Relaxed crystal structures

Li2ZnSnS4 (Pc), relaxed in r2SCANh:
{"group": "Pc", "cell": {"a": 6.384, "b": 6.725, "c": 10.2, "beta": 128.71}, "sites": [["Li", "2a", 0, 0.1632, 0], ["Li", "2a", 0.253, 0.3343, 0.7534], ["Zn", "2a", 0.7475, 0.3264, 0.2505], ["Sn", "2a", 0.4989, 0.1724, 0.5023], ["S", "2a", 0.1169, 0.1798, 0.4965], ["S", "2a", 0.3831, 0.327, 0.2534], ["S", "2a", 0.6258, 0.165, 0.0084], ["S", "2a", 0.8653, 0.3439, 0.7481]]}

LiGaS2 (Pna21), relaxed in r2SCANh:
{"group": "Pna2_1", "cell": {"a": 6.539, "b": 7.87, "c": 6.227}, "sites": [["Li", "4a", 0.4144, 0.1222, 0.492], ["Ga", "4a", 0.0732, 0.1261, -0.0036], ["S", "4a", 0.4048, 0.1368, 0.8823], ["S", "4a", 0.0661, 0.116, 0.3629]]}

LiAlS2 (Pna21), relaxed in r2SCANh:
{"group": "Pna2_1", "cell": {"a": 6.514, "b": 7.865, "c": 6.195}, "sites": [["Li", "4a", 0.4151, 0.1223, 0.492], ["Al", "4a", 0.0737, 0.1261, -0.0032], ["S", "4a", 0.4039, 0.1394, 0.886], ["S", "4a", 0.0639, 0.1133, 0.3612]]}

Li2SiS3 (Cmc21), relaxed in r2SCANh:
{"group": "Cmc2_1", "cell": {"a": 11.612, "b": 6.752, "c": 5.964}, "sites": [["Li", "8b", 0.1655, 0.3461, 0], ["Si", "4a", 0, 0.1637, 0.4882], ["S", "8b", 0.1513, 0.3063, 0.4009], ["S", "4a", 0, 0.1394, 0.8598]]}

Li2SrSiS4 (I-42m), relaxed in r2SCANh:
{"group": "I-42m", "cell": {"a": 6.493, "c": 7.764}, "sites": [["Li", "4d", 0, 0.5, 0.25], ["Sr", "2b", 0, 0, 0.5], ["Si", "2a", 0, 0, 0], ["S", "8i", 0.1898, 0.1898, 0.1568]]}

LiAlS2 (I-42d), relaxed in r2SCANh:
{"group": "I-42d", "cell": {"a": 5.567, "c": 10.217}, "sites": [["Al", "4a", 0, 0, 0], ["Li", "4b", 0, 0, 0.5], ["S", "8d", 0.2215, 0.25, 0.125]]}

NaLiAl2S4 (Pc), relaxed in r2SCANh:
{"group": "Pn", "cell": {"a": 6.287, "b": 6.552, "c": 8.349, "beta": 90.16}, "sites": [["Li", "2a", 0.492, 0.1665, 0.122], ["Na", "2a", 0.9835, 0.3232, 0.8801], ["Al", "2a", 0.9986, 0.8227, 0.1268], ["Al", "2a", 0.5002, 0.6874, 0.8746], ["S", "2a", 0.8792, 0.1448, 0.1587], ["S", "2a", 0.4196, 0.351, 0.8549], ["S", "2a", 0.3552, 0.8203, 0.0964], ["S", "2a", 0.857, 0.7207, 0.8914]]}

LiMg2AlS4 (Pmn21), relaxed in r2SCANh:
{"group": "Pmn2_1", "cell": {"a": 7.977, "b": 6.745, "c": 6.332}, "sites": [["Mg", "4b", 0.2474, 0.3266, 0], ["Li", "2a", 0.5, 0.8401, 0.9962], ["Al", "2a", 0, 0.8269, 0.0014], ["S", "4b", 0.2352, 0.6742, 0.8875], ["S", "2a", 0, 0.1427, 0.8837], ["S", "2a", 0.5, 0.1763, 0.8575]]}

LiAlSe2 (Pna21), relaxed in r2SCANh:
{"group": "Pna2_1", "cell": {"a": 6.871, "b": 8.277, "c": 6.541}, "sites": [["Li", "4a", 0.4139, 0.1217, 0.492], ["Al", "4a", 0.0724, 0.1262, -0.0036], ["Se", "4a", 0.4035, 0.1376, 0.8832], ["Se", "4a", 0.0649, 0.1156, 0.3622]]}

LiAlS2 (Pmc21), relaxed in r2SCANh:
{"group": "Pmc2_1", "cell": {"a": 3.693, "b": 6.876, "c": 6.202}, "sites": [["Al", "2a", 0, 0.3451, 0], ["Li", "2b", 0.5, 0.1654, 0.499], ["S", "2a", 0, 0.3524, 0.3643], ["S", "2b", 0.5, 0.1784, 0.8916]]}

LiAlS2 (P41212), relaxed in r2SCANh:
{"group": "P4_12_12", "cell": {"a": 6.396, "c": 8.012}, "sites": [["Al", "4a", 0.1762, 0.1762, 0], ["Li", "4a", 0.8234, 0.8234, 0], ["S", "8b", 0.3231, 0.2924, 0.7641]]}

LiAlS2 (R-3m), relaxed in r2SCANh:
{"group": "R-3m", "cell": {"a": 3.485, "c": 18.043}, "sites": [["Li", "3a", 0, 0, 0], ["Al", "3b", 0, 0, 0.5], ["S", "6c", 0, 0, 0.241]]}
